Relaxed point defects in WMo2C3 (P-62m)

Each is one defect in a periodic cell, named by the atoms that it adds and removes. Nearby atoms may have rearranged, and its site needn't be the most stable one. Unless it was free, the lattice is the bulk crystal's, which may come from another functional.

Cu in place of one W atom (C36CuMo24W11), relaxed in r2SCAN:
72
Lattice="-2.5214 4.3672 -8.4718 2.5214 -4.3672 -8.4718 -5.0428 -8.7344 0" pbc="T T T"
C -3.354 -5.814 -15.539
C -0.874 -1.521 -15.484
W -5.04 -8.732 -14.186
W -2.518 -4.365 -14.119
Mo -2.518 -1.46 -14.121
C -3.379 -8.735 -12.725
C -5.872 -7.29 -12.733
C -3.356 -5.813 -12.697
C -0.845 -4.363 -12.716
C -3.352 -2.921 -12.707
C -0.825 -1.437 -12.725
Mo -2.528 -10.184 -11.295
W -5.039 -8.732 -11.308
Mo -2.521 -7.277 -11.298
Mo -5.032 -5.821 -11.295
W -2.518 -4.365 -11.294
Mo -5.034 -2.913 -11.292
Mo 0.005 -2.899 -11.295
Mo -2.516 -1.451 -11.297
Mo -2.522 1.45 -11.295
C -3.396 -11.578 -9.929
C -3.37 -8.73 -9.881
C -5.873 -7.289 -9.877
C -0.837 -7.283 -9.878
C -3.352 -5.816 -9.878
C -5.803 -4.367 -9.93
C -0.845 -4.366 -9.874
C -3.354 -2.913 -9.878
C -0.833 -1.443 -9.881
C -3.366 -0.001 -9.878
Mo -2.535 -10.207 -8.47
W -5.04 -8.731 -8.47
Mo -2.52 -7.277 -8.47
Mo -5.048 -5.799 -8.47
Mo 0.028 -5.825 -8.47
Cu -7.562 -4.366 -8.469
W -2.516 -4.365 -8.471
Mo -5.048 -2.933 -8.47
Mo 0.028 -2.904 -8.47
Mo -2.517 -1.452 -8.47
W -5.041 0 -8.471
Mo -2.532 1.477 -8.47
C -3.369 -8.731 -7.061
C -5.873 -7.288 -7.064
C -0.836 -7.282 -7.063
C -3.353 -5.816 -7.063
C -0.845 -4.366 -7.068
C -3.354 -2.913 -7.063
C -0.833 -1.443 -7.061
C -3.365 -0.001 -7.063
C -3.396 -11.578 -7.013
C -5.803 -4.367 -7.012
Mo -2.527 -10.184 -5.645
W -5.039 -8.732 -5.632
Mo -2.521 -7.277 -5.643
Mo -5.032 -5.821 -5.646
W -2.517 -4.365 -5.647
Mo -5.034 -2.913 -5.649
Mo 0.005 -2.899 -5.646
Mo -2.516 -1.451 -5.644
Mo -2.521 1.451 -5.646
C -3.379 -8.735 -4.217
C -5.872 -7.29 -4.208
C -3.356 -5.813 -4.244
C -0.845 -4.363 -4.225
C -3.352 -2.921 -4.235
C -0.825 -1.437 -4.217
W -5.04 -8.732 -2.753
W -2.519 -4.365 -2.822
Mo -2.518 -1.461 -2.82
C -0.874 -1.521 -1.458
C -3.354 -5.814 -1.402

Cu in place of one Mo atom (C36CuMo23W12), relaxed in r2SCAN:
72
Lattice="-2.5214 4.3672 -8.4718 2.5214 -4.3672 -8.4718 -5.0428 -8.7344 0" pbc="T T T"
C -3.268 -5.821 -15.49
C -0.831 -1.45 -15.536
W -2.517 -4.369 -14.121
Mo 0.001 -2.909 -14.116
W -0.002 -0.007 -14.118
C -3.37 -8.738 -12.683
C -5.871 -7.28 -12.724
C -3.366 -5.815 -12.724
C -0.85 -4.369 -12.708
C -3.36 -2.922 -12.699
C -0.833 -1.445 -12.717
W -5.042 -8.726 -11.297
Mo -2.529 -7.275 -11.297
Mo -5.043 -5.822 -11.307
Mo -0.001 -5.824 -11.295
W -2.524 -4.367 -11.3
Mo -5.036 -2.912 -11.296
Mo 0 -2.917 -11.293
Mo -2.521 -1.455 -11.295
Mo -2.521 -10.19 -11.234
C -3.412 -8.655 -9.925
C -0.835 -7.291 -9.875
C -3.358 -5.812 -9.882
C -5.894 -4.37 -9.878
C -0.855 -4.365 -9.88
C 1.638 -2.996 -9.926
C -3.355 -2.924 -9.88
C -0.832 -1.445 -9.875
C -3.373 0.007 -9.879
C -0.838 1.447 -9.881
Cu -2.521 -10.19 -8.472
W -5.022 -8.724 -8.472
Mo -2.536 -7.294 -8.472
Mo -5.043 -5.822 -8.472
Mo -0.001 -5.824 -8.472
W -2.523 -4.367 -8.472
W 2.504 -4.355 -8.472
Mo -5.05 -2.894 -8.472
Mo 0.019 -2.915 -8.472
Mo -2.52 -1.455 -8.472
W -5.045 -0.022 -8.472
Mo -2.521 1.457 -8.472
C -0.835 -7.291 -7.068
C -3.358 -5.812 -7.062
C -5.894 -4.37 -7.066
C -0.855 -4.365 -7.064
C -3.355 -2.924 -7.064
C -0.832 -1.445 -7.068
C -3.373 0.007 -7.064
C -0.838 1.447 -7.062
C -3.412 -8.655 -7.019
C 1.638 -2.996 -7.018
Mo -2.521 -10.19 -5.71
Mo 0 -2.917 -5.65
W -5.042 -8.726 -5.647
Mo -2.529 -7.275 -5.647
Mo -5.043 -5.822 -5.637
Mo -0.001 -5.824 -5.649
W -2.524 -4.367 -5.644
Mo -5.036 -2.912 -5.647
Mo -2.521 -1.455 -5.649
C -3.37 -8.738 -4.26
C -5.871 -7.28 -4.219
C -3.366 -5.815 -4.219
C -0.85 -4.369 -4.236
C -3.36 -2.922 -4.245
C -0.833 -1.445 -4.227
W -2.517 -4.369 -2.822
Mo 0.001 -2.909 -2.828
W -0.002 -0.007 -2.825
C -3.268 -5.821 -1.454
C -0.831 -1.45 -1.408

Cu in place of one C atom (C35CuMo24W12), relaxed in r2SCAN:
72
Lattice="-2.5214 4.3672 -8.4718 2.5214 -4.3672 -8.4718 -5.0428 -8.7344 0" pbc="T T T"
C -3.332 -5.78 -15.53
C -0.83 -1.431 -15.53
Mo -5.035 -5.825 -14.123
W -2.515 -4.333 -14.118
W -0.045 -0.002 -14.061
Mo -2.488 -7.148 -14.033
C -3.369 -8.735 -12.717
C -3.36 -5.774 -12.68
C -0.847 -4.354 -12.702
C -3.357 -2.906 -12.706
C -0.849 -1.448 -12.698
C -0.846 1.444 -12.696
Mo -2.524 -10.19 -11.286
W -5.034 -8.746 -11.288
Mo -2.517 -7.278 -11.282
Mo -5.045 -5.823 -11.303
Mo -0.001 -5.814 -11.291
W -2.517 -4.352 -11.294
Mo -0.007 -2.913 -11.286
Mo -2.522 -1.447 -11.297
C -3.366 -8.745 -9.88
C -0.835 -7.273 -9.883
C -3.34 -5.82 -9.905
C -5.891 -4.368 -9.872
C -0.863 -4.364 -9.873
C -3.34 -2.902 -9.904
C 1.675 -2.923 -9.893
C -0.837 -1.454 -9.885
C -3.369 0.013 -9.887
C -0.84 1.408 -9.909
Mo -5.014 -5.947 -8.555
Mo -5.009 -2.781 -8.556
Mo -2.513 -10.193 -8.466
W 0.007 -8.7 -8.472
Mo -2.513 -7.284 -8.468
Mo -0.01 -5.817 -8.469
W -2.544 -4.362 -8.467
W 2.476 -4.369 -8.528
Mo -0.009 -2.913 -8.467
Mo -2.513 -1.443 -8.472
W 0.007 -0.03 -8.469
Mo -2.515 1.458 -8.47
C -3.363 -8.746 -7.059
C -5.857 -7.319 -7.059
C -0.833 -7.273 -7.059
C -3.379 -5.837 -7.058
Cu -5.715 -4.362 -7.059
C -0.87 -4.364 -7.059
C -3.376 -2.89 -7.059
C 1.692 -2.938 -7.059
C -0.833 -1.458 -7.059
C -3.364 0.016 -7.059
Mo -2.513 -7.284 -5.649
Mo -5.014 -5.947 -5.563
Mo -0.01 -5.817 -5.649
W -2.544 -4.362 -5.65
Mo -0.009 -2.913 -5.65
Mo -2.513 -1.443 -5.645
W 0.007 -0.03 -5.648
Mo -2.515 1.458 -5.647
C -3.366 -8.744 -4.237
C -3.34 -5.82 -4.213
C -0.864 -4.364 -4.244
C -3.34 -2.902 -4.213
C -0.837 -1.454 -4.232
C -0.84 1.408 -4.208
W -5.033 -8.746 -2.83
Mo -2.517 -7.278 -2.836
W -2.517 -4.352 -2.824
Mo -0.007 -2.913 -2.831
C -3.36 -5.774 -1.437
C -0.849 -1.449 -1.419
